Relaxed structures: Pnma YCrO3(100) on R-3m LaSb5O12(10-14)

2 cells of YCrO3(100) on 1 of LaSb5O12(10-14), with [010] along [1-210]; the film is strained by −3.2% and −4.0% in the plane and +3.5% along its normal. The learned potential PET-MAD placed the film on the substrate, for up to three pairs of terminations. DFT then relaxed up to 6 Å on each side of the interface, with the rest of the substrate held and the rest of the film rigid, and the same atoms of each slab alone.

The interface (28 Cr, 6 La, 156 O, 30 Sb and 28 Y atoms), relaxed in r2SCAN+rVV10:
248
Lattice="7.285 0 0 0 10.0328 0 0 0 56" pbc="T T F"
O 6.77 6.853 7.236
Sb 1.395 6.345 7.52
O 0.045 0.133 8.137
Sb 0.007 2.056 8.205
O 6.149 7.578 8.322
O 1.693 7.929 8.57
O 1.347 5.138 9.109
Sb 0.101 8.704 9.435
O 1.456 2.24 9.511
O 5.78 2.18 9.467
O 5.606 5.07 9.506
La 3.761 3.837 9.716
O 3.626 1.197 10.47
Sb 7.187 5.265 10.615
O 5.926 9.453 10.607
O 1.364 9.505 10.743
O 0.037 7.252 10.821
Sb 5.441 1.246 11.205
Sb 1.82 1.316 11.245
O 3.579 5.37 11.61
Sb 3.642 7.369 11.611
O 4.994 3.119 11.795
O 2.269 3.16 11.796
O 7.256 1.448 11.957
O 5.054 0.375 12.942
O 5.095 7.429 12.942
La 0.008 8.916 12.923
O 2.187 0.461 13
Sb 3.637 3.921 12.993
O 2.218 7.477 12.97
O 0 6.421 13.942
O 2.272 4.724 14.146
O 5.013 4.724 14.146
Sb 3.642 0.519 14.349
O 3.642 2.501 14.348
Sb 1.821 6.568 14.691
Sb 5.464 6.568 14.691
O 0 0.602 15.033
Sb 0 2.583 15.032
O 1.371 8.411 15.236
O 5.914 8.411 15.236
O 3.642 6.715 15.439
O 1.438 2.691 16.391
O 5.847 2.691 16.391
La 3.642 4.196 16.41
O 1.438 5.702 16.429
O 5.847 5.702 16.429
Sb 0 9.213 16.41
O 3.642 1.678 17.38
O 1.371 10.014 17.584
O 5.914 10.014 17.584
Sb 0 5.809 17.788
O 0 7.791 17.786
Sb 1.821 1.825 18.129
Sb 5.464 1.825 18.129
O 3.642 5.891 18.472
Sb 3.642 7.873 18.47
O 2.272 3.668 18.674
O 5.013 3.668 18.674
O 0 1.972 18.878
Sb 3.642 4.47 19.848
O 2.204 7.98 19.829
O 5.081 7.98 19.829
La 0 9.486 19.848
O 2.204 0.959 19.867
O 5.081 0.959 19.867
O 0 6.968 20.819
O 2.272 5.271 21.022
O 5.013 5.271 21.022
Sb 3.642 1.066 21.226
O 3.642 3.048 21.225
Sb 1.821 7.114 21.567
Sb 5.464 7.114 21.567
O 0 1.149 21.91
Sb 0 3.13 21.909
O 1.371 8.958 22.112
O 5.914 8.958 22.112
O 3.642 7.261 22.316
O 1.477 3.173 23.222
O 1.438 6.238 23.3
O 5.844 6.266 23.315
Sb 0.001 9.77 23.269
O 5.926 3.341 23.368
La 3.649 4.776 23.358
O 3.705 2.252 24.293
O 1.387 0.521 24.426
O 5.971 0.571 24.477
Sb 0.01 6.338 24.641
O 0.022 8.333 24.66
Sb 1.86 2.367 25
Sb 5.525 2.431 25.075
O 2.218 4.273 25.428
O 3.69 6.458 25.52
Sb 3.765 8.466 25.59
O 0.071 2.461 25.814
O 4.905 4.15 25.822
O 2.341 1.289 26.627
La 0.125 9.888 26.595
O 5.225 1.402 26.767
O 2.223 8.614 26.846
Sb 3.348 5.067 26.887
O 5.273 8.423 26.907
Sb 3.759 1.713 27.931
O 2.89 3.435 27.883
O 2.055 5.973 27.979
Sb 6.264 6.74 28.213
O 4.597 5.53 28.383
Y 2.812 7.989 28.907
O 3.575 0.169 29.024
O 4.681 2.58 29.456
O 5.09 7.726 29.544
O 0.595 7.847 29.487
O 0.744 2.758 29.67
Y 2.645 3.775 30.142
O 6.508 5.604 30.125
O 6.392 0.662 30.28
Cr 4.683 6.152 30.637
Cr 4.507 1.021 30.684
Cr 0.915 1.196 30.746
Cr 0.92 6.285 30.686
O 2.809 6.57 30.676
Y 6.374 3.419 30.919
O 2.75 1.759 30.963
Y 6.442 8.714 31.112
O 4.242 4.529 31.634
O 1.308 4.643 31.729
O 1.252 9.632 31.803
O 4.265 9.555 31.811
O 5.004 2.027 32.328
O 4.987 7.006 32.325
O 0.57 7.075 32.34
O 0.515 2.073 32.372
Y 2.771 0.961 33.024
Y 2.797 6.024 32.981
O 6.404 4.19 33.149
O 6.413 9.142 33.317
Cr 4.604 3.616 33.42
Cr 0.932 3.654 33.444
Cr 4.587 8.629 33.454
Cr 0.959 8.659 33.464
O 2.766 3.11 33.648
O 2.769 8.091 33.676
Y 6.403 1.22 33.932
Y 6.419 6.253 33.934
O 4.226 5.211 34.549
O 1.329 0.189 34.595
O 4.223 0.18 34.586
O 1.331 5.228 34.56
O 0.557 2.693 35.193
O 4.971 2.695 35.197
O 0.557 7.71 35.193
O 4.971 7.712 35.197
Y 2.78 3.746 35.841
Y 2.78 8.762 35.841
O 6.419 0.59 36.1
O 6.419 5.606 36.1
Cr 0.952 1.117 36.303
Cr 4.595 1.117 36.303
Cr 0.952 6.133 36.303
Cr 4.595 6.134 36.303
O 2.77 1.642 36.505
O 2.77 6.659 36.505
Y 6.41 3.505 36.764
Y 6.41 8.521 36.764
O 1.346 4.558 37.411
O 4.22 4.554 37.408
O 1.346 9.574 37.411
O 4.22 9.571 37.408
O 0.577 2.047 38.058
O 4.99 2.049 38.054
O 0.577 7.063 38.058
O 4.99 7.065 38.054
Y 2.767 0.995 38.703
Y 2.767 6.011 38.703
O 6.412 4.149 38.962
O 6.412 9.166 38.962
Cr 0.953 3.624 39.164
Cr 4.594 3.625 39.163
Cr 0.953 8.641 39.164
Cr 4.594 8.642 39.163
O 2.777 3.097 39.366
O 2.777 8.114 39.366
Y 6.423 1.238 39.625
Y 6.423 6.254 39.625
O 1.329 0.186 40.268
O 4.199 0.184 40.274
O 1.329 5.203 40.268
O 4.199 5.201 40.274
O 0.557 2.693 40.915
O 4.971 2.695 40.919
O 0.557 7.71 40.915
O 4.971 7.712 40.919
Y 2.78 3.746 41.563
Y 2.78 8.762 41.563
O 6.419 0.59 41.822
O 6.419 5.606 41.822
Cr 0.952 1.117 42.025
Cr 4.595 1.117 42.026
Cr 0.952 6.133 42.025
Cr 4.595 6.134 42.026
O 2.77 1.642 42.227
O 2.77 6.659 42.227
Y 6.41 3.505 42.486
Y 6.41 8.521 42.486
O 1.346 4.558 43.134
O 4.22 4.554 43.13
O 1.346 9.574 43.134
O 4.22 9.571 43.13
O 0.559 2.049 43.768
O 4.988 2.048 43.768
O 0.559 7.065 43.768
O 4.988 7.064 43.768
Y 2.776 0.995 44.423
Y 2.776 6.011 44.423
O 6.418 4.148 44.712
O 6.418 9.165 44.712
Cr 0.961 3.611 44.901
Cr 4.591 3.61 44.906
Cr 0.961 8.627 44.901
Cr 4.591 8.627 44.906
O 2.775 3.103 45.116
O 2.775 8.12 45.116
Y 6.419 1.273 45.352
Y 6.419 6.29 45.352
O 1.287 0.199 45.954
O 4.266 0.2 45.953
O 1.287 5.216 45.954
O 4.266 5.217 45.953
O 0.566 2.644 46.604
O 4.987 2.644 46.602
O 0.566 7.66 46.604
O 4.987 7.661 46.602
Y 2.774 3.672 47.411
Y 2.774 8.689 47.411
Cr 1.034 1.001 47.705
Cr 4.516 1 47.706
Cr 1.034 6.018 47.705
Cr 4.516 6.016 47.706
O 6.416 1.122 48.125
O 2.776 1.611 48.07
O 6.416 6.138 48.125
O 2.776 6.628 48.07
Y 6.418 3.516 48.207
Y 6.418 8.532 48.207
O 1.087 4.396 48.637
O 4.462 4.394 48.635
O 1.087 9.412 48.637
O 4.462 9.411 48.635

The strained slab of Pnma YCrO3(100) alone (28 Cr, 84 O and 28 Y atoms), relaxed in r2SCAN+rVV10:
140
Lattice="7.285 0 0 0 10.0328 0 0 0 32" pbc="T T F"
O 0.804 2.905 6.512
O 4.755 2.906 6.513
O 0.804 7.922 6.512
O 4.755 7.923 6.513
O 6.422 0.739 7.145
Y 2.779 3.688 7.091
O 6.422 5.755 7.145
Y 2.779 8.705 7.091
Cr 0.873 1.318 7.516
Cr 4.686 1.319 7.516
O 2.78 1.527 7.518
Cr 0.873 6.335 7.516
Cr 4.686 6.335 7.516
O 2.779 6.543 7.518
Y 6.423 3.668 7.77
Y 6.423 8.684 7.77
O 1.334 4.646 8.596
O 4.225 4.646 8.596
O 1.334 9.662 8.596
O 4.225 9.663 8.596
O 0.598 2.091 9.215
O 4.961 2.092 9.215
O 0.598 7.108 9.215
O 4.961 7.109 9.215
Y 2.779 1.034 9.834
Y 2.779 6.051 9.834
O 6.422 4.225 10.043
O 6.422 9.241 10.043
Cr 0.947 3.699 10.291
Cr 4.612 3.699 10.289
Cr 0.947 8.715 10.291
Cr 4.612 8.716 10.289
O 2.779 3.16 10.472
O 2.779 8.176 10.472
Y 6.422 1.288 10.766
Y 6.422 6.304 10.766
O 1.338 0.256 11.416
O 4.225 0.258 11.415
O 1.338 5.272 11.416
O 4.225 5.274 11.415
O 0.565 2.758 12.03
O 4.979 2.76 12.033
O 0.565 7.775 12.03
O 4.979 7.776 12.033
Y 2.788 3.811 12.677
Y 2.788 8.827 12.677
O 6.427 0.655 12.936
O 6.427 5.671 12.936
Cr 0.96 1.182 13.14
Cr 4.603 1.182 13.14
Cr 0.96 6.198 13.14
Cr 4.603 6.199 13.14
O 2.778 1.707 13.342
O 2.778 6.724 13.342
Y 6.418 3.57 13.601
Y 6.418 8.586 13.601
O 1.354 4.623 14.248
O 4.227 4.619 14.244
O 1.354 9.639 14.248
O 4.227 9.636 14.244
O 0.585 2.112 14.895
O 4.998 2.113 14.89
O 0.585 7.128 14.895
O 4.998 7.13 14.89
Y 2.775 1.06 15.539
Y 2.775 6.076 15.539
O 6.42 4.214 15.798
O 6.42 9.231 15.798
Cr 0.96 3.689 16
Cr 4.602 3.69 16
Cr 0.96 8.706 16
Cr 4.602 8.706 16
O 2.784 3.162 16.202
O 2.784 8.179 16.202
Y 6.43 1.302 16.462
Y 6.43 6.319 16.462
O 4.207 0.249 17.111
O 1.336 0.251 17.105
O 1.336 5.268 17.105
O 4.207 5.266 17.111
O 0.565 2.758 17.752
O 4.979 2.76 17.755
O 0.565 7.775 17.752
O 4.979 7.776 17.755
Y 2.788 3.811 18.399
Y 2.788 8.827 18.399
O 6.427 0.655 18.658
O 6.427 5.671 18.658
Cr 0.96 1.182 18.862
Cr 4.603 1.182 18.862
Cr 0.96 6.198 18.862
Cr 4.603 6.199 18.862
O 2.778 1.707 19.064
O 2.778 6.724 19.064
Y 6.418 3.57 19.323
Y 6.418 8.586 19.323
O 1.354 4.623 19.97
O 4.227 4.619 19.966
O 1.354 9.639 19.97
O 4.227 9.636 19.966
O 0.567 2.114 20.605
O 4.996 2.113 20.604
O 0.567 7.13 20.605
O 4.996 7.129 20.604
Y 2.784 1.06 21.26
Y 2.784 6.076 21.26
O 6.426 4.213 21.548
O 6.426 9.23 21.548
Cr 0.969 3.676 21.737
Cr 4.599 3.675 21.742
Cr 0.969 8.692 21.737
Cr 4.599 8.692 21.742
O 2.782 3.168 21.952
O 2.782 8.185 21.952
Y 6.427 1.338 22.189
Y 6.427 6.355 22.189
O 1.294 0.264 22.79
O 4.274 0.265 22.79
O 1.294 5.281 22.79
O 4.274 5.282 22.79
O 0.574 2.709 23.44
O 4.994 2.709 23.439
O 0.574 7.725 23.44
O 4.994 7.726 23.439
Y 2.781 3.737 24.248
Y 2.781 8.754 24.248
Cr 1.041 1.066 24.541
Cr 4.524 1.065 24.542
Cr 1.041 6.082 24.541
Cr 4.524 6.081 24.542
O 2.784 1.676 24.907
O 2.784 6.692 24.907
O 6.424 1.187 24.961
Y 6.426 3.581 25.043
O 6.424 6.203 24.961
Y 6.426 8.597 25.043
O 1.095 4.461 25.473
O 4.47 4.459 25.471
O 1.095 9.477 25.473
O 4.47 9.475 25.471
